Relaxed point defects in BiIn2GaS6 (P21/m)

Each is one defect in a periodic cell, named by the atoms that it adds and removes. Nearby atoms may have rearranged, and its site needn't be the most stable one. Unless it was free, the lattice is the bulk crystal's, which may come from another functional.

One interstitial Ga atom (Bi6Ga7In12S36, charge +3), loosely relaxed in r2SCAN+rVV10:
61
Lattice="11.1858 0 -0.0145 0 11.3996 0 -5.5265 0 10.9693" pbc="T T T"
Ga 5.541 10.455 0.655
S 6.987 0.814 0.825
S 6.981 8.688 0.828
S 6.747 4.752 0.868
Ga 3.102 2.856 0.959
Ga 3.103 6.65 0.96
Ga 2.606 10.45 1.106
S 1.873 4.755 1.431
S 1.687 1.076 1.502
S 1.685 8.427 1.506
S 9.764 2.825 2.388
S 9.766 6.676 2.39
S -0.971 10.45 2.492
In 7.178 2.909 2.585
In 7.181 6.595 2.586
In 7.796 10.449 2.653
S 4.465 10.454 2.677
S 4.532 2.813 2.831
S 4.534 6.691 2.833
In 3.016 1.032 3.915
In 3.063 4.752 3.867
In 3.02 8.473 3.916
Bi -1.102 4.749 4.206
S 7.45 0.933 4.33
Bi -0.984 1.043 4.32
Bi -0.978 8.46 4.322
S 7.454 8.568 4.335
S 7.386 4.752 4.404
S 1.545 10.449 4.705
S 1.422 2.883 4.759
S 1.422 6.619 4.758
S 4.231 0.985 6.183
S 4.201 4.753 6.185
S 4.231 8.52 6.186
S -1.771 2.905 6.585
S -1.773 6.597 6.588
S -1.725 10.451 6.65
Bi 6.759 10.454 6.75
Bi 6.719 2.882 6.776
Bi 6.717 6.624 6.779
In 2.684 10.452 6.997
In 2.607 2.871 7.066
In 2.603 6.631 7.066
S 1.113 0.896 8.068
S 1.097 4.75 8.1
S 1.109 8.606 8.068
In -1.566 1.054 8.367
In -1.566 8.452 8.371
S -4.153 0.966 8.583
S -4.161 4.752 8.637
In -1.553 4.754 8.553
S -4.152 8.54 8.583
S 3.893 10.447 9.423
S 3.787 2.867 9.518
S 3.784 6.631 9.515
Ga 2.621 0.924 9.823
Ga 2.617 8.573 9.824
Ga 2.484 4.749 9.977
S -1.073 2.797 10.143
S -1.071 6.709 10.146
S -1.622 10.457 10.141

One interstitial Ga atom (Bi6Ga7In12S36, charge +1), loosely relaxed in r2SCAN+rVV10:
61
Lattice="11.1858 0 -0.0145 0 11.3996 0 -5.5265 0 10.9693" pbc="T T T"
Ga 10.673 8.552 0.494
S 6.728 4.751 0.849
S 6.716 8.552 0.844
S 6.726 0.953 0.851
Ga 3.192 2.852 1.026
Ga 3.245 6.591 1.031
Ga 3.243 10.511 1.028
S 1.918 0.953 1.429
S 1.92 4.751 1.429
S 2.014 8.552 1.432
S 9.85 2.849 2.422
In 7.264 6.654 2.446
S 9.867 6.668 2.437
S 9.859 10.436 2.445
In 7.26 2.852 2.457
In 7.257 10.45 2.453
S 4.563 2.85 2.916
S 4.572 6.647 2.935
S 4.57 10.456 2.934
In 3.042 0.961 3.909
In 3.046 4.741 3.91
In 3.098 8.55 3.964
S 7.408 0.939 4.342
Bi -1.099 0.988 4.322
Bi -1.106 4.705 4.318
S 7.404 4.769 4.336
S 7.391 8.547 4.337
Bi -1.12 8.55 4.374
S 1.427 2.85 4.736
S 1.439 6.661 4.704
S 1.438 10.437 4.702
S 4.18 0.95 6.236
S 4.185 4.757 6.235
S 4.177 8.552 6.284
S -1.786 2.85 6.605
S -1.8 6.655 6.634
S -1.799 10.441 6.63
Bi 6.722 2.857 6.688
Bi 6.706 6.645 6.691
Bi 6.712 10.462 6.686
In 2.54 6.635 7.033
In 2.542 10.464 7.034
In 2.582 2.851 7.06
S 1.037 0.956 8.034
S 1.038 4.738 8.031
S 1.017 8.549 7.998
S -4.223 0.954 8.55
In -1.64 0.951 8.519
In -1.643 4.749 8.521
In -1.664 8.549 8.529
S -4.225 4.753 8.556
S -4.239 8.552 8.569
S 3.692 2.849 9.531
S 3.645 6.648 9.516
S 3.646 10.447 9.523
Ga 2.4 0.971 9.931
Ga 2.401 4.727 9.928
Ga 2.339 8.547 9.892
S -1.108 2.85 10.12
S -1.086 6.647 10.116
S -1.088 10.452 10.115

One interstitial Ga atom (Bi6Ga7In12S36, charge +2, atomic moments summing to 0.7 μB), loosely relaxed in r2SCAN+rVV10:
61
Lattice="11.1858 0 -0.0145 0 11.3996 0 -5.5265 0 10.9693" pbc="T T T"
S 6.72 0.955 0.843
S 6.72 4.751 0.842
S 6.675 8.554 0.82
Ga 10.633 8.554 0.893
Ga 3.155 2.854 0.999
Ga 3.135 6.567 0.993
Ga 3.135 10.542 0.988
S 1.85 0.982 1.423
S 1.851 4.727 1.422
S 1.865 8.556 1.359
S 9.857 2.85 2.437
In 7.253 2.852 2.443
In 7.224 6.668 2.416
S 9.869 6.751 2.377
S 9.866 10.35 2.383
In 7.222 10.436 2.42
S 4.528 2.852 2.895
S 4.489 6.68 2.882
S 4.487 10.426 2.879
In 3.03 0.954 3.902
In 3.033 4.749 3.903
In 3.085 8.551 4.005
S 7.435 0.91 4.292
Bi -1.064 1.013 4.337
Bi -1.069 4.685 4.334
S 7.433 4.79 4.291
S 7.373 8.545 4.314
Bi -1.133 8.55 4.462
S 1.426 6.673 4.719
S 1.424 10.425 4.719
S 1.414 2.85 4.768
S 4.188 0.945 6.226
S 4.189 4.761 6.228
S 4.195 8.553 6.299
S -1.728 2.845 6.505
Bi 6.747 2.851 6.638
S -1.77 6.655 6.612
S -1.77 10.437 6.605
Bi 6.732 6.64 6.674
Bi 6.735 10.461 6.668
In 2.562 6.642 7.048
In 2.563 10.459 7.048
In 2.611 2.849 7.091
S 1.042 8.55 8.024
S 1.081 0.941 8.071
S 1.081 4.753 8.068
In -1.596 0.943 8.516
S -4.175 0.975 8.509
S -4.175 4.723 8.513
In -1.596 4.76 8.521
S -4.218 8.552 8.537
In -1.652 8.55 8.523
S 3.736 2.848 9.547
S 3.707 6.673 9.583
S 3.712 10.422 9.59
Ga 2.375 8.549 9.913
Ga 2.461 0.957 9.968
Ga 2.459 4.739 9.966
S -1.106 2.851 10.107
S -1.123 6.655 10.128
S -1.122 10.448 10.125
